Relaxed crystal structures

SrRuO(O2)2 (P4/mcc), relaxed in r2SCAN:
{"group": "P4/mcc", "cell": {"a": 4.757, "c": 7.487}, "sites": [["Sr", "2a", 0, 0, 0.25], ["Ru", "2d", 0.5, 0.5, 0], ["O", "2c", 0.5, 0.5, 0.25], ["O", "8m", 0.0953, 0.3784, 0]]}

SrRuO(O2)2 (P4/nmm), relaxed in r2SCAN:
{"group": "P4/nmm", "origin": 2, "cell": {"a": 6.211, "c": 5.617}, "sites": [["Sr", "2a", 0.75, 0.25, 0], ["Ru", "2c", 0.25, 0.25, 0.3262], ["O", "2c", 0.25, 0.25, 0.6271], ["O", "8j", 0.0541, 0.0541, 0.2362]]}

SrRuO(O2)2 (P6422), relaxed in r2SCAN:
{"group": "P6_422", "cell": {"a": 7.702, "c": 13.915}, "sites": [["Sr", "3c", 0.5, 0, 0], ["Sr", "3d", 0.5, 0, 0.5], ["Ru", "6f", 0.5, 0, 0.2498], ["O", "6e", 0, 0, 0.0434], ["O", "12k", 0.1437, 0.4429, 0.1628], ["O", "12k", 0.1473, 0.4493, 0.6631]]}

SrRuO(O2)2 (P-1), relaxed in r2SCAN:
{"group": "P-1", "cell": {"a": 5.36, "b": 5.331, "c": 38.215, "alpha": 88.76, "beta": 86.3, "gamma": 88.94}, "sites": [["Sr", "2i", 0.4821, 0.7436, 0.04], ["Sr", "2i", 0.9456, 0.7301, 0.1196], ["Sr", "2i", 0.911, 0.2168, 0.1999], ["Sr", "2i", 0.3766, 0.1997, 0.2776], ["Sr", "2i", 0.3557, 0.683, 0.3565], ["Ru", "2i", 0.9826, 0.2433, 0.0393], ["Ru", "2i", 0.4448, 0.2305, 0.12], ["Ru", "2i", 0.4106, 0.7133, 0.1989], ["Ru", "2i", 0.8673, 0.6974, 0.2836], ["Ru", "2i", 0.8405, 0.1655, 0.3509], ["O", "2i", 0.2345, 0.3848, 0.0143], ["O", "2i", 0.7524, 0.1109, 0.0144], ["O", "2i", 0.1068, -0.0014, 0.0654], ["O", "2i", 0.8337, 0.4806, 0.0654], ["O", "2i", 0.5933, -0.0085, 0.0942], ["O", "2i", 0.3217, 0.4772, 0.0941], ["O", "2i", 0.6767, 0.3583, 0.1451], ["O", "2i", 0.193, 0.0913, 0.1452], ["O", "2i", 0.6629, 0.8528, 0.174], ["O", "2i", 0.178, 0.5869, 0.1737], ["O", "2i", 0.5214, 0.4547, 0.2238], ["O", "2i", 0.2575, 0.9497, 0.2245], ["O", "2i", 0.005, 0.4546, 0.2562], ["O", "2i", 0.7364, 0.9046, 0.2531], ["O", "2i", 0.1423, 0.807, 0.3016], ["O", "2i", 0.6603, 0.4927, 0.3097], ["O", "2i", 0.128, 0.3083, 0.3364], ["O", "2i", 0.6616, -0.0203, 0.3222], ["O", "2i", 0.9507, -0.0868, 0.3773], ["O", "2i", 0.6408, 0.3357, 0.3798], ["O", "2i", 0.4414, -0.1213, 0.4259], ["O", "2i", 0.5826, -0.0237, 0.4445], ["O", "2i", 0.1165, 0.4237, 0.4227], ["O", "2i", -0.048, 0.4878, 0.4437], ["O", "2i", 0.0879, -0.0064, 0.4894]]}

SrRuO(O2)2 (P-1), relaxed in r2SCAN:
{"group": "P-1", "cell": {"a": 5.108, "b": 5.721, "c": 8.022, "alpha": 78.18, "beta": 96.49, "gamma": 91.98}, "sites": [["Sr", "2i", 0.5298, 0.6919, 0.204], ["Ru", "2i", 0.0314, 0.1998, 0.186], ["O", "2i", 0.2589, 0.3779, 0.0628], ["O", "2i", 0.7633, 0.0853, 0.0651], ["O", "2i", 0.1985, 0.9547, 0.3086], ["O", "2i", 0.8928, 0.3731, 0.304], ["O", "2i", 0.5804, 0.5831, 0.5253]]}

SrRuO(O2)2 (P21/m), relaxed in r2SCAN:
{"group": "P2_1/m", "cell": {"a": 4.697, "b": 7.47, "c": 5.255, "beta": 101.39}, "sites": [["Sr", "2e", 0.4873, 0.25, 0.6413], ["Ru", "2a", 0, 0, 0], ["O", "2e", 0.0527, 0.25, 0.8776], ["O", "4f", 0.1727, 0.05, 0.322], ["O", "4f", 0.3955, 0.5637, 0.9382]]}

SrRuO4 (P21/c), relaxed in r2SCAN:
{"group": "P2_1/c", "cell": {"a": 5.502, "b": 11.941, "c": 5.173, "beta": 87.02}, "sites": [["Sr", "4e", 0.7578, 0.1198, 0.5069], ["Ru", "4e", 0.2549, 0.1439, 0.0005], ["O", "4e", 0.372, 0.054, 0.7449], ["O", "4e", 0.1131, 0.048, 0.2174], ["O", "4e", 0.5347, 0.1966, 0.1042], ["O", "4e", 0.0637, 0.2274, 0.801]]}

SrRuO(O2)2 (Cc), relaxed in r2SCAN:
{"group": "Cc", "cell": {"a": 9.403, "b": 6.309, "c": 8.614, "beta": 117.24}, "sites": [["Sr", "4a", 0, 0.5278, 0.25], ["Ru", "4a", -0.0001, 0.9919, 0.0432], ["O", "4a", -0.0004, 0.9534, 0.2401], ["O", "4a", -0.0074, 0.2757, 0.0114], ["O", "4a", 1.0074, 0.7208, 0.98], ["O", "4a", 0.206, 1.0092, 0.1002], ["O", "4a", 0.794, -0.0105, 0.8922]]}

SrRuO4 (Pbcm), relaxed in r2SCAN:
{"group": "Pbcm", "cell": {"a": 5.374, "b": 7.447, "c": 7.394}, "sites": [["Sr", "4d", 0.4665, 0.1929, 0.25], ["Ru", "4a", 0, 0, 0], ["O", "8e", 0.3034, 0.9225, 0.0733], ["O", "4c", 0.1388, 0.25, 0], ["O", "4d", 0.8864, 0.0237, 0.25]]}

SrRuO(O2)2 (P4/mcc), relaxed in r2SCAN+U:
{"group": "P4/mcc", "cell": {"a": 4.746, "c": 7.553}, "sites": [["Sr", "2a", 0, 0, 0.25], ["Ru", "2d", 0.5, 0.5, 0], ["O", "2c", 0.5, 0.5, 0.25], ["O", "8m", 0.0931, 0.3779, 0]]}

SrRuO(O2)2 (P6422), relaxed in r2SCAN+U:
{"group": "P6_422", "cell": {"a": 7.704, "c": 13.903}, "sites": [["Sr", "3c", 0.5, 0, 0], ["Sr", "3d", 0.5, 0, 0.5], ["Ru", "6f", 0.5, 0, 0.2498], ["O", "6e", 0, 0, 0.0434], ["O", "12k", 0.1438, 0.4427, 0.1628], ["O", "12k", 0.1473, 0.4492, 0.6632]]}

SrRuO(O2)2 (C2/m), relaxed in r2SCAN:
{"group": "C2/m", "cell": {"a": 5.058, "b": 9.104, "c": 9.366, "beta": 106.43}, "sites": [["Sr", "4i", 0.1442, 0, 0.2966], ["Ru", "4g", 0, 0.335, 0], ["O", "4i", 0.4321, 0, 0.1152], ["O", "8j", 0.8776, 0.1903, 0.1197], ["O", "8j", 0.7781, 0.0735, 0.4342]]}

SrRuO(O2)2 (P21/c), relaxed in r2SCAN:
{"group": "P2_1/c", "cell": {"a": 7.284, "b": 12.314, "c": 9.69, "beta": 103.23}, "sites": [["Sr", "4e", 0.0815, 0.21, 0.4303], ["Sr", "4e", 0.2972, 0.0105, 0.1317], ["Ru", "4e", 0.1325, 0.0497, 0.7744], ["Ru", "4e", 0.4342, 0.7023, 0.99], ["O", "4e", 0.0476, 0.0476, 0.2756], ["O", "4e", 0.0477, 0.093, 0.9316], ["O", "4e", 0.1104, 0.1814, 0.697], ["O", "4e", 0.2285, 0.601, 0.083], ["O", "4e", 0.2314, 0.0056, 0.5944], ["O", "4e", 0.2879, 0.7055, 0.547], ["O", "4e", 0.3531, 0.0051, 0.8748], ["O", "4e", 0.3595, 0.6231, 0.8432], ["O", "4e", 0.4036, 0.2091, 0.0618], ["O", "4e", 0.4002, 0.1382, 0.3741]]}
